Relaxed structures from a DFT study of As on Si's site at the C core of the basal 30° Shockley partial in SiC (P63mc)

They can include metastable forms and reference structures, such as a clean host or a free molecule. Learned potentials proposed many of the starting structures, and made any amorphous part.

The defect in the dipole's cell (AsC448Si447, charge -1), relaxed in r2SCAN:
896
Lattice="19.1785 -20.1684 -0.681 18.2296 20.1684 0.7312 0 0 12.3107" pbc="T T T"
Si 20.818 -2.199 0.129
C 15.393 -0.331 0.066
Si 11.793 0.255 0.104
C 17.265 -17.957 0.194
Si 20.832 -17.333 0.198
C 20.899 -5.353 0.24
Si 19.106 -4.728 0.225
C 19.056 -2.834 0.153
C 24.434 -2.801 0.183
Si 15.481 -2.218 0.18
Si 26.209 -2.137 0.196
C 15.55 -15.435 0.286
C 20.884 -15.442 0.251
Si 19.111 -14.809 0.261
C 19.139 -12.913 0.291
C 24.498 -12.923 0.316
Si 15.583 -12.286 0.324
Si 20.924 -12.289 0.292
C 15.592 -10.403 0.322
C 20.932 -10.398 0.302
Si 17.368 -9.77 0.301
Si 22.714 -9.762 0.324
C 17.362 -7.879 0.282
C 22.707 -7.861 0.317
Si 15.58 -7.256 0.296
Si 20.919 -7.244 0.282
C 15.561 -5.374 0.266
Si 13.777 -4.746 0.303
Si 24.474 -4.697 0.277
C 13.733 -2.858 0.256
C 13.805 -12.904 0.363
C 10.258 -10.39 0.426
C 26.288 -10.404 0.386
Si 12.037 -9.769 0.374
C 12.034 -7.889 0.353
Si 10.257 -7.27 0.413
Si 26.285 -7.213 0.393
C 10.255 -5.4 0.421
C 26.282 -5.3 0.359
Si 10.239 -2.254 0.444
Si 28.071 -9.77 0.452
C 28.067 -7.857 0.478
Si 8.485 -4.773 0.51
Si 29.895 -4.7 0.544
C 10.235 -0.47 0.481
C 31.672 -5.351 0.598
C 8.481 -2.906 0.572
C 29.939 -2.802 0.604
C 3.22 -2.843 0.669
Si 5.004 -2.22 0.657
Si 31.752 -2.192 0.691
C 5.08 -0.325 0.748
C 31.877 -0.298 0.838
Si 3.327 0.312 0.777
Si 8.672 0.255 0.761
Si 35.417 0.321 0.84
Si 30.141 0.344 0.911
C 3.421 2.203 0.877
C 8.816 2.143 1.018
C 30.201 2.242 1.026
Si 7.041 2.797 0.951
Si 33.737 2.845 0.963
C 7.08 4.694 1.002
Si 5.299 5.342 0.969
Si 7.111 7.859 1.043
Si 28.479 2.972 1.142
Si 10.699 5.29 1.128
Si 32.016 5.375 1.069
C 10.69 7.209 1.126
C 28.49 4.827 1.163
Si 26.71 5.422 1.24
C 26.708 7.299 1.232
Si 12.473 7.849 1.207
Si 28.488 7.908 1.172
C 12.465 9.752 1.217
Si 24.928 10.403 1.228
C 24.93 12.284 1.224
Si 12.472 12.921 1.249
C 25 2.253 1.314
C 12.5 4.681 1.259
C 23.184 4.754 1.321
Si 16.077 5.347 1.325
Si 21.405 5.373 1.341
C 16.054 7.245 1.283
C 21.385 7.265 1.309
Si 17.828 7.875 1.304
Si 23.155 7.899 1.284
C 17.819 9.765 1.293
C 23.15 9.778 1.267
Si 14.249 10.388 1.262
Si 19.597 10.399 1.293
C 14.253 12.29 1.283
C 19.603 12.293 1.302
Si 17.828 12.915 1.31
Si 23.161 12.912 1.271
C 17.851 14.804 1.342
C 23.175 14.794 1.303
Si 16.08 15.437 1.341
Si 21.412 15.433 1.34
Si 25.074 0.353 1.435
C 14.35 2.187 1.42
C 19.711 2.216 1.425
Si 12.524 2.773 1.35
Si 17.92 2.835 1.423
Si 23.225 2.865 1.37
C 17.868 4.726 1.356
C 16.129 17.333 1.402
Si 17.92 17.963 1.42
C 23.346 -0.298 1.524
Si 19.808 0.32 1.528
C 17.996 19.859 1.499
C 18.063 -0.322 1.565
Si 14.483 0.287 1.6
C 19.927 -17.959 1.723
Si 18.163 -17.329 1.741
C 16.396 -2.847 1.72
C 21.733 -2.823 1.691
Si 18.149 -2.21 1.678
Si 23.502 -2.182 1.687
C 12.749 -0.36 1.694
C 18.212 -15.439 1.795
Si 16.444 -14.805 1.824
Si 21.788 -14.813 1.8
C 21.816 -12.914 1.83
Si 18.25 -12.289 1.834
C 18.26 -10.402 1.838
Si 20.038 -9.767 1.838
C 14.7 -7.887 1.844
C 20.032 -7.872 1.823
Si 18.248 -7.252 1.814
C 18.228 -5.365 1.776
C 23.584 -5.335 1.818
Si 16.441 -4.738 1.786
Si 21.783 -4.718 1.773
C 27.207 -2.722 1.816
Si 12.842 -2.236 1.806
C 16.47 -12.913 1.854
Si 12.923 -12.274 1.913
Si 23.605 -12.293 1.853
C 12.928 -10.398 1.904
C 23.609 -10.396 1.87
Si 14.704 -9.772 1.865
Si 25.394 -9.761 1.915
C 25.389 -7.848 1.921
Si 12.92 -7.269 1.88
Si 23.598 -7.231 1.861
C 12.909 -5.396 1.863
Si 27.191 -4.655 1.904
Si 9.366 -9.77 1.973
C 9.364 -7.896 1.958
Si 7.591 -7.273 2.024
Si 28.966 -7.226 2.035
Si 11.132 -4.772 1.954
C 11.104 -2.898 1.981
C 7.596 -5.402 2.052
C 28.976 -5.319 2.052
Si 5.838 -4.748 2.112
Si 7.647 -2.246 2.142
Si 29.051 -2.16 2.145
Si 32.581 -4.724 2.161
C 5.862 -2.858 2.177
C 32.63 -2.826 2.229
Si 2.348 -2.208 2.22
Si 34.429 -2.202 2.268
C 7.727 -0.355 2.27
C 2.418 -0.313 2.296
Si 0.665 0.318 2.318
Si 5.986 0.293 2.311
Si 27.635 0.55 2.348
C 34.516 -0.306 2.367
Si 32.759 0.329 2.403
Si 4.335 2.825 2.437
C 29.273 -0.294 2.455
C 6.106 2.184 2.455
C 32.842 2.219 2.497
C 4.387 4.718 2.492
Si 9.776 2.721 2.627
Si 31.09 2.862 2.567
C 9.79 4.647 2.633
C 31.123 4.75 2.614
Si 8 5.307 2.564
C 8.007 7.222 2.588
C 27.62 2.369 2.705
Si 29.369 5.42 2.694
C 29.376 7.296 2.703
Si 9.793 7.846 2.655
C 9.787 9.754 2.681
Si 11.57 10.39 2.746
Si 25.852 2.919 2.824
C 25.828 4.791 2.797
Si 13.396 5.324 2.798
Si 24.054 5.398 2.844
C 13.376 7.23 2.761
C 18.723 7.255 2.849
C 24.044 7.283 2.821
Si 15.155 7.863 2.81
Si 20.494 7.885 2.846
Si 25.818 7.906 2.777
C 15.144 9.758 2.807
C 20.487 9.771 2.83
C 25.816 9.779 2.759
Si 16.926 10.393 2.829
Si 22.263 10.404 2.81
C 11.569 12.299 2.773
C 16.931 12.291 2.844
C 22.268 12.292 2.813
Si 15.152 12.914 2.832
Si 20.496 12.916 2.841
C 11.605 2.128 2.887
C 22.36 2.23 2.928
Si 15.243 2.82 2.944
Si 20.58 2.847 2.949
C 15.195 4.713 2.866
C 20.53 4.736 2.891
Si 18.747 5.36 2.888
C 15.177 14.807 2.864
C 20.516 14.802 2.873
Si 18.749 15.436 2.89
C 18.792 17.33 2.948
C 26.055 -0.247 2.989
Si 22.449 0.335 3.043
C 17.047 2.207 2.972
C 15.437 -0.336 3.131
C 20.706 -0.311 3.087
Si 17.166 0.31 3.088
C 19.056 -2.835 3.231
Si 20.817 -2.199 3.208
Si 11.779 0.229 3.239
C 17.265 -17.957 3.27
Si 20.83 -17.331 3.276
C 20.883 -15.44 3.329
Si 19.11 -14.808 3.339
C 15.572 -5.381 3.342
C 20.899 -5.354 3.318
Si 19.106 -4.729 3.303
C 13.764 -2.877 3.327
C 24.45 -2.787 3.26
Si 15.503 -2.223 3.253
Si 26.236 -2.118 3.28
C 15.55 -15.434 3.363
C 13.805 -12.904 3.441
C 19.139 -12.913 3.369
C 24.498 -12.923 3.394
Si 15.584 -12.288 3.401
Si 20.924 -12.289 3.37
C 15.594 -10.406 3.399
C 20.932 -10.398 3.38
Si 17.37 -9.772 3.378
Si 22.714 -9.763 3.402
C 12.035 -7.898 3.431
C 17.366 -7.882 3.359
C 22.707 -7.863 3.395
Si 15.586 -7.262 3.373
Si 20.919 -7.244 3.361
C 26.283 -5.3 3.435
Si 13.791 -4.761 3.378
Si 24.48 -4.69 3.354
C 10.256 -10.391 3.504
C 26.288 -10.404 3.464
Si 12.037 -9.775 3.45
Si 28.071 -9.77 3.529
Si 10.253 -7.291 3.486
Si 26.286 -7.212 3.469
C 10.248 -5.43 3.495
C 28.067 -7.856 3.555
Si 8.481 -4.789 3.588
Si 29.893 -4.701 3.627
Si 10.241 -2.327 3.587
C 31.672 -5.352 3.676
C 8.475 -2.918 3.655
C 3.212 -2.844 3.745
C 29.935 -2.804 3.694
Si 4.992 -2.219 3.731
Si 31.747 -2.188 3.776
C 5.052 -0.324 3.818
Si 3.312 0.313 3.849
C 31.858 -0.294 3.934
Si 8.582 0.25 3.867
Si 35.418 0.321 3.916
Si 30.1 0.352 4.006
C 3.417 2.205 3.955
Si 7.033 2.799 4.03
Si 33.736 2.846 4.039
Si 5.298 5.342 4.046
C 10.217 -0.518 4.148
C 8.809 2.134 4.098
C 30.203 2.24 4.11
C 7.079 4.695 4.08
Si 32.016 5.375 4.147
Si 7.111 7.858 4.121
Si 28.474 2.929 4.229
C 28.485 4.803 4.244
Si 10.701 5.291 4.2
C 10.691 7.21 4.203
Si 28.487 7.908 4.25
C 12.505 4.683 4.327
Si 26.712 5.416 4.318
C 26.709 7.295 4.309
Si 12.474 7.85 4.283
C 12.465 9.753 4.294
C 23.15 9.777 4.344
Si 14.249 10.388 4.34
Si 24.927 10.402 4.306
C 24.929 12.281 4.302
Si 12.472 12.921 4.327
Si 23.16 12.911 4.348
C 25 2.262 4.389
Si 12.537 2.782 4.414
Si 23.225 2.866 4.445
C 17.868 4.726 4.434
C 23.183 4.754 4.398
Si 16.078 5.347 4.403
Si 21.405 5.373 4.418
C 16.054 7.245 4.361
C 21.384 7.265 4.387
Si 17.828 7.875 4.382
Si 23.154 7.898 4.361
C 17.819 9.765 4.371
Si 19.597 10.399 4.371
C 14.253 12.29 4.361
C 19.603 12.292 4.379
Si 17.828 12.914 4.388
C 17.851 14.804 4.419
C 23.172 14.792 4.379
Si 16.08 15.437 4.418
Si 21.409 15.432 4.417
Si 25.114 0.37 4.497
C 14.364 2.188 4.487
C 19.712 2.216 4.504
Si 17.921 2.835 4.501
C 16.129 17.333 4.479
Si 17.919 17.963 4.497
C 18.064 -0.321 4.65
C 23.365 -0.289 4.585
Si 14.542 0.29 4.645
Si 19.808 0.32 4.611
C 17.995 19.859 4.575
C 12.85 -0.372 4.716
C 19.924 -17.958 4.801
Si 18.161 -17.328 4.819
Si 21.785 -4.716 4.85
C 16.401 -2.847 4.802
C 21.737 -2.82 4.767
Si 18.153 -2.209 4.758
Si 23.506 -2.174 4.76
C 18.211 -15.439 4.873
Si 16.443 -14.805 4.903
Si 21.787 -14.811 4.878
C 16.469 -12.913 4.932
C 21.816 -12.913 4.908
Si 18.25 -12.289 4.912
Si 23.606 -12.295 4.931
C 18.26 -10.402 4.917
C 23.61 -10.396 4.948
Si 14.708 -9.778 4.943
Si 20.039 -9.768 4.916
C 14.709 -7.897 4.922
C 20.032 -7.873 4.901
Si 18.249 -7.253 4.892
Si 23.599 -7.231 4.937
C 12.933 -5.427 4.938
C 18.23 -5.366 4.855
C 23.584 -5.335 4.893
Si 16.444 -4.739 4.865
C 27.198 -2.732 4.897
Si 12.88 -2.265 4.866
Si 12.924 -12.274 4.99
C 12.93 -10.4 4.983
Si 25.394 -9.761 4.993
C 9.363 -7.9 5.039
C 25.389 -7.848 4.998
Si 12.932 -7.289 4.957
Si 11.158 -4.841 5.014
Si 27.189 -4.659 4.982
C 11.172 -3.016 5.016
Si 9.365 -9.773 5.053
Si 7.59 -7.276 5.103
Si 28.965 -7.227 5.113
C 7.591 -5.405 5.13
C 28.973 -5.323 5.13
Si 5.831 -4.754 5.188
Si 32.582 -4.725 5.238
Si 7.61 -2.248 5.212
Si 29.022 -2.148 5.224
C 5.842 -2.868 5.251
C 32.635 -2.829 5.305
Si 2.344 -2.208 5.298
Si 34.431 -2.202 5.345
C 7.616 -0.359 5.336
C 2.411 -0.313 5.375
C 34.524 -0.307 5.442
Si 0.659 0.319 5.397
Si 5.926 0.299 5.385
C 29.161 -0.263 5.517
Si 32.771 0.33 5.472
C 6.095 2.187 5.534
Si 4.329 2.83 5.515
C 32.846 2.22 5.574
Si 31.095 2.864 5.641
C 4.385 4.721 5.569
Si 8.004 5.305 5.64
Si 9.802 2.725 5.692
C 9.797 4.647 5.707
C 31.125 4.751 5.691
C 8.008 7.22 5.665
Si 9.794 7.846 5.732
C 27.591 2.373 5.778
Si 29.37 5.422 5.763
C 13.376 7.229 5.837
C 29.377 7.296 5.777
C 9.787 9.754 5.758
C 25.815 9.777 5.837
Si 11.57 10.39 5.824
C 10.256 -0.526 5.898
C 11.645 2.15 5.949
Si 25.837 2.929 5.899
C 15.194 4.713 5.943
C 25.822 4.798 5.877
Si 13.396 5.324 5.874
Si 24.051 5.401 5.922
C 18.722 7.255 5.927
C 24.042 7.284 5.898
Si 15.155 7.863 5.888
Si 20.494 7.885 5.924
Si 25.817 7.905 5.854
C 15.144 9.758 5.885
C 20.487 9.771 5.908
Si 16.926 10.393 5.907
Si 22.263 10.403 5.888
C 11.569 12.299 5.851
C 16.932 12.29 5.922
C 22.268 12.291 5.891
Si 15.153 12.913 5.91
Si 20.496 12.915 5.919
C 15.178 14.806 5.941
C 25.949 -0.285 6.046
C 22.364 2.23 6.006
Si 15.242 2.82 6.021
Si 20.581 2.847 6.028
C 20.53 4.736 5.97
Si 18.747 5.36 5.966
C 20.515 14.801 5.951
Si 18.748 15.436 5.968
C 18.789 17.33 6.027
Si 22.46 0.336 6.113
Si 27.59 0.555 6.142
C 17.045 2.206 6.051
C 15.424 -0.333 6.218
C 20.714 -0.311 6.165
Si 11.887 0.252 6.176
Si 17.16 0.31 6.173
C 17.264 -17.957 6.349
C 19.058 -2.834 6.312
C 24.433 -2.8 6.339
Si 15.504 -2.221 6.334
Si 20.82 -2.199 6.287
Si 20.827 -17.33 6.353
C 15.549 -15.435 6.442
C 20.882 -15.44 6.407
Si 19.109 -14.808 6.417
C 19.139 -12.913 6.447
Si 20.924 -12.289 6.448
C 17.366 -7.881 6.437
Si 20.919 -7.244 6.438
C 15.572 -5.38 6.421
C 20.9 -5.354 6.396
Si 19.107 -4.728 6.382
Si 24.474 -4.697 6.433
C 13.764 -2.873 6.409
Si 26.208 -2.137 6.351
C 13.804 -12.904 6.52
C 24.501 -12.927 6.471
Si 15.584 -12.288 6.48
C 15.594 -10.407 6.479
C 20.932 -10.398 6.458
C 26.288 -10.404 6.541
Si 12.038 -9.776 6.53
Si 17.37 -9.772 6.457
Si 22.714 -9.763 6.48
C 12.036 -7.899 6.509
C 22.707 -7.861 6.473
Si 15.586 -7.262 6.451
Si 26.285 -7.213 6.548
C 26.281 -5.3 6.514
Si 13.791 -4.762 6.457
Si 10.27 -2.326 6.499
C 10.257 -10.392 6.583
Si 28.071 -9.77 6.607
C 28.067 -7.857 6.633
Si 10.253 -7.292 6.568
C 10.251 -5.431 6.569
Si 8.486 -4.783 6.656
Si 29.895 -4.7 6.7
C 8.492 -2.905 6.704
C 31.672 -5.351 6.753
C 3.209 -2.846 6.824
C 29.939 -2.802 6.76
Si 4.986 -2.221 6.808
Si 31.752 -2.192 6.846
Si 8.699 0.222 6.795
C 5.032 -0.327 6.9
Si 3.299 0.314 6.931
C 31.878 -0.298 6.993
Si 35.415 0.321 6.996
C 3.413 2.205 7.033
Si 30.141 0.344 7.067
Si 7.052 2.778 7.099
Si 33.736 2.846 7.118
Si 5.303 5.336 7.122
C 8.851 2.106 7.16
C 30.201 2.242 7.181
C 7.09 4.681 7.156
Si 32.015 5.375 7.225
Si 7.112 7.858 7.198
Si 28.479 2.972 7.297
C 28.49 4.827 7.318
Si 10.703 5.295 7.277
C 10.691 7.212 7.281
Si 28.487 7.906 7.328
C 12.504 4.69 7.407
Si 26.709 5.421 7.396
C 16.053 7.245 7.438
C 26.708 7.297 7.387
Si 12.474 7.85 7.361
Si 23.154 7.898 7.44
C 12.465 9.753 7.372
C 17.818 9.765 7.448
C 23.15 9.777 7.422
Si 14.249 10.388 7.418
Si 19.597 10.399 7.449
Si 24.927 10.401 7.384
C 14.253 12.29 7.438
C 24.929 12.281 7.381
Si 12.472 12.921 7.404
Si 23.159 12.909 7.427
C 25 2.253 7.47
Si 12.54 2.791 7.494
Si 23.225 2.865 7.526
C 17.867 4.726 7.512
C 23.183 4.753 7.477
Si 16.077 5.347 7.481
Si 21.405 5.373 7.497
C 21.385 7.265 7.465
Si 17.828 7.875 7.459
C 19.603 12.292 7.457
Si 17.828 12.914 7.466
C 17.851 14.804 7.498
C 23.171 14.79 7.459
Si 16.08 15.437 7.496
Si 21.408 15.431 7.495
Si 25.074 0.353 7.592
C 14.357 2.19 7.566
C 19.71 2.216 7.581
Si 17.919 2.835 7.58
C 16.128 17.333 7.558
Si 17.918 17.963 7.576
C 18.06 -0.321 7.729
C 23.346 -0.297 7.681
Si 14.489 0.292 7.723
Si 19.807 0.32 7.689
C 17.993 19.859 7.656
C 21.733 -2.823 7.848
Si 18.15 -2.209 7.838
Si 23.502 -2.182 7.843
C 12.748 -0.355 7.78
C 19.924 -17.958 7.879
Si 18.162 -17.328 7.897
C 18.228 -5.365 7.933
Si 16.441 -4.737 7.944
Si 21.783 -4.718 7.929
C 16.396 -2.845 7.883
Si 12.85 -2.243 7.935
C 18.212 -15.439 7.95
Si 16.444 -14.805 7.98
Si 21.788 -14.813 7.955
C 16.469 -12.913 8.011
C 21.817 -12.914 7.985
Si 18.25 -12.289 7.991
Si 23.606 -12.295 8.007
C 18.26 -10.402 7.995
C 23.61 -10.397 8.025
Si 14.705 -9.773 8.021
Si 20.038 -9.767 7.994
C 14.702 -7.888 7.999
C 20.032 -7.872 7.979
Si 12.923 -7.273 8.035
Si 18.248 -7.252 7.97
Si 23.598 -7.231 8.016
C 12.915 -5.401 8.014
C 23.584 -5.335 7.974
C 27.207 -2.722 7.971
Si 12.923 -12.274 8.07
C 12.929 -10.398 8.062
Si 9.365 -9.77 8.132
Si 25.394 -9.761 8.07
C 9.364 -7.896 8.12
C 25.389 -7.849 8.076
Si 11.14 -4.785 8.078
Si 27.191 -4.655 8.059
C 11.123 -2.916 8.054
Si 7.592 -7.271 8.18
Si 28.966 -7.226 8.19
C 7.597 -5.397 8.204
C 28.976 -5.319 8.207
Si 5.835 -4.751 8.263
Si 32.58 -4.723 8.317
C 5.858 -2.861 8.32
Si 7.641 -2.263 8.275
Si 29.051 -2.16 8.3
C 7.681 -0.361 8.33
C 32.63 -2.826 8.385
Si 2.345 -2.208 8.377
Si 34.429 -2.202 8.424
Si 5.948 0.297 8.431
C 2.41 -0.313 8.457
C 34.516 -0.306 8.524
Si 0.66 0.319 8.477
Si 27.636 0.55 8.503
C 29.274 -0.294 8.611
Si 32.759 0.329 8.559
C 6.107 2.182 8.604
Si 4.332 2.826 8.589
C 4.388 4.718 8.646
C 32.842 2.219 8.652
Si 31.09 2.862 8.722
Si 8.004 5.306 8.716
C 8.008 7.22 8.742
Si 9.813 2.731 8.755
C 9.795 4.649 8.783
C 31.123 4.75 8.77
Si 29.369 5.42 8.85
Si 9.794 7.846 8.81
C 9.787 9.754 8.836
C 27.62 2.369 8.86
C 13.376 7.231 8.916
C 29.376 7.296 8.859
Si 25.818 7.906 8.933
C 25.816 9.779 8.915
Si 11.57 10.39 8.902
C 11.57 12.299 8.928
C 11.637 2.162 9.031
Si 25.852 2.919 8.98
C 15.192 4.713 9.022
C 20.529 4.736 9.048
C 25.828 4.792 8.953
Si 13.395 5.326 8.955
Si 18.745 5.36 9.044
Si 24.055 5.398 9
C 18.722 7.255 9.005
C 24.044 7.283 8.976
Si 15.154 7.864 8.966
Si 20.494 7.885 9.001
C 15.144 9.758 8.963
C 20.486 9.771 8.986
Si 16.926 10.393 8.985
Si 22.263 10.404 8.966
C 16.931 12.291 8.999
C 22.268 12.292 8.969
Si 15.152 12.914 8.987
Si 20.496 12.915 8.997
C 15.177 14.807 9.02
C 20.515 14.802 9.03
Si 18.748 15.436 9.046
C 26.056 -0.247 9.145
C 17.04 2.206 9.129
C 22.359 2.23 9.084
Si 15.238 2.819 9.102
Si 20.578 2.847 9.106
C 18.791 17.33 9.105
C 20.704 -0.311 9.245
Si 17.142 0.309 9.246
Si 22.448 0.335 9.2
C 15.394 -0.33 9.289
Si 11.821 0.267 9.296
C 17.265 -17.957 9.426
Si 20.83 -17.332 9.43
C 19.054 -2.834 9.39
C 24.45 -2.788 9.415
Si 15.484 -2.218 9.41
Si 20.816 -2.199 9.366
Si 26.237 -2.118 9.435
C 10.226 -0.511 9.37
C 15.55 -15.434 9.519
C 20.884 -15.441 9.484
Si 19.111 -14.808 9.494
C 19.139 -12.913 9.524
C 24.499 -12.924 9.549
Si 20.924 -12.289 9.525
C 20.932 -10.398 9.536
Si 17.368 -9.77 9.534
C 17.362 -7.879 9.515
Si 15.581 -7.257 9.529
Si 20.918 -7.244 9.517
C 15.563 -5.374 9.498
C 20.898 -5.354 9.475
Si 13.779 -4.748 9.535
Si 19.105 -4.728 9.461
Si 24.48 -4.69 9.51
C 13.737 -2.859 9.484
C 13.805 -12.904 9.597
Si 15.584 -12.287 9.557
C 15.592 -10.403 9.556
C 26.288 -10.404 9.618
Si 12.037 -9.769 9.607
Si 22.714 -9.763 9.557
C 12.034 -7.889 9.586
C 22.706 -7.863 9.55
Si 10.256 -7.272 9.643
Si 26.286 -7.213 9.624
C 10.254 -5.401 9.643
C 26.284 -5.3 9.59
Si 10.245 -2.293 9.616
C 10.257 -10.388 9.661
Si 28.071 -9.77 9.685
C 28.067 -7.857 9.71
Si 8.483 -4.774 9.738
C 31.672 -5.352 9.831
Si 29.893 -4.701 9.782
C 8.478 -2.899 9.792
C 29.935 -2.804 9.85
C 3.218 -2.843 9.9
Si 5.001 -2.22 9.884
Si 31.747 -2.188 9.931
As 8.674 0.236 9.939
C 5.067 -0.324 9.968
Si 3.318 0.313 10.004
C 31.858 -0.294 10.09
Si 35.418 0.321 10.074
C 3.42 2.204 10.108
Si 30.101 0.352 10.162
C 8.829 2.166 10.236
Si 7.024 2.803 10.177
Si 33.736 2.846 10.195
C 7.084 4.693 10.233
Si 5.299 5.342 10.201
C 30.203 2.24 10.265
Si 32.017 5.375 10.302
Si 7.112 7.858 10.276
Si 28.474 2.929 10.384
C 28.485 4.803 10.4
Si 10.701 5.292 10.358
C 10.69 7.211 10.358
Si 12.473 7.849 10.44
Si 28.487 7.91 10.406
C 12.465 9.752 10.45
C 25 2.262 10.544
C 12.503 4.69 10.487
Si 26.712 5.417 10.474
C 16.053 7.245 10.517
C 21.385 7.266 10.542
C 26.71 7.296 10.465
Si 17.828 7.875 10.537
Si 23.154 7.899 10.517
C 17.818 9.765 10.526
C 23.151 9.778 10.5
Si 14.249 10.388 10.495
Si 19.597 10.399 10.527
Si 24.928 10.404 10.461
C 14.253 12.29 10.516
C 19.603 12.292 10.535
C 24.93 12.285 10.458
Si 12.472 12.921 10.482
Si 17.828 12.914 10.544
Si 23.16 12.912 10.504
C 23.175 14.794 10.535
C 14.354 2.193 10.648
Si 12.533 2.791 10.58
Si 23.225 2.866 10.601
C 17.866 4.725 10.59
C 23.183 4.754 10.554
Si 16.075 5.346 10.56
Si 21.405 5.374 10.574
C 17.851 14.804 10.576
Si 16.081 15.437 10.574
Si 21.411 15.433 10.572
C 16.13 17.333 10.635
C 23.366 -0.289 10.74
Si 25.114 0.37 10.652
C 19.707 2.215 10.66
Si 17.915 2.834 10.658
Si 17.92 17.963 10.654
C 17.996 19.859 10.735
C 18.048 -0.321 10.804
Si 14.479 0.294 10.817
Si 19.799 0.319 10.766
C 21.737 -2.82 10.922
Si 18.142 -2.209 10.914
Si 23.507 -2.174 10.915
C 12.753 -0.341 10.885
C 19.928 -17.96 10.956
Si 18.163 -17.329 10.974
C 18.212 -15.44 11.028
Si 21.788 -14.812 11.033
Si 18.246 -7.251 11.048
C 18.224 -5.364 11.01
C 23.585 -5.335 11.048
Si 16.435 -4.735 11.021
Si 21.785 -4.716 11.005
C 16.385 -2.842 10.959
Si 12.832 -2.227 11.024
Si 16.444 -14.805 11.058
C 16.469 -12.912 11.088
C 21.816 -12.914 11.063
Si 12.924 -12.272 11.146
Si 18.25 -12.289 11.068
Si 23.605 -12.293 11.086
C 12.928 -10.396 11.138
C 18.259 -10.401 11.072
C 23.61 -10.396 11.103
Si 14.704 -9.77 11.098
Si 20.038 -9.767 11.071
Si 25.394 -9.761 11.148
C 14.699 -7.885 11.077
C 20.03 -7.871 11.057
Si 12.92 -7.266 11.113
Si 23.599 -7.231 11.092
C 12.91 -5.393 11.094
Si 27.189 -4.659 11.137
C 27.198 -2.732 11.052
Si 9.367 -9.764 11.208
C 9.367 -7.886 11.195
C 25.389 -7.848 11.153
Si 11.134 -4.767 11.172
C 11.106 -2.907 11.169
Si 7.592 -7.268 11.258
Si 28.965 -7.227 11.268
C 7.598 -5.396 11.284
C 28.973 -5.323 11.286
Si 5.837 -4.75 11.343
Si 32.582 -4.725 11.393
C 5.858 -2.861 11.405
Si 7.638 -2.26 11.375
Si 29.022 -2.148 11.379
C 32.635 -2.829 11.46
Si 2.352 -2.208 11.454
Si 34.431 -2.202 11.5
C 7.679 -0.364 11.503
C 2.426 -0.313 11.533
Si 5.957 0.302 11.526
C 34.523 -0.307 11.598
Si 0.668 0.318 11.554
Si 32.771 0.33 11.628
C 29.161 -0.263 11.672
C 6.104 2.188 11.683
C 32.846 2.22 11.73
Si 4.333 2.828 11.668
C 4.387 4.72 11.724
Si 31.094 2.864 11.796
C 31.125 4.751 11.847
Si 8.002 5.307 11.798
C 8.007 7.221 11.82
C 27.591 2.373 11.933
Si 9.805 2.725 11.88
C 9.792 4.647 11.862
Si 29.371 5.422 11.919
C 29.377 7.297 11.933
Si 9.793 7.846 11.888
C 9.787 9.754 11.914
C 25.822 4.799 12.032
Si 13.392 5.322 12.036
C 13.375 7.229 11.996
Si 15.154 7.863 12.044
Si 25.818 7.908 12.009
C 15.144 9.758 12.04
C 25.817 9.781 11.992
Si 11.57 10.39 11.98
Si 22.263 10.405 12.044
C 11.569 12.299 12.006
C 22.269 12.293 12.046
C 11.629 2.158 12.113
Si 25.838 2.93 12.054
C 15.191 4.712 12.102
C 20.53 4.736 12.124
Si 18.746 5.36 12.121
Si 24.051 5.402 12.077
C 18.723 7.255 12.082
C 24.043 7.286 12.054
Si 20.494 7.885 12.079
C 20.487 9.771 12.064
Si 16.925 10.393 12.063
C 16.931 12.29 12.077
Si 15.153 12.913 12.065
Si 20.497 12.916 12.075
C 15.178 14.806 12.097
C 20.517 14.803 12.107
Si 18.75 15.436 12.124
C 25.949 -0.285 12.201
C 17.038 2.206 12.208
C 22.363 2.23 12.161
Si 15.234 2.817 12.183
Si 20.58 2.847 12.182
C 18.795 17.331 12.182
C 20.712 -0.311 12.316
Si 17.14 0.309 12.328
Si 22.459 0.335 12.266
Si 27.59 0.555 12.297
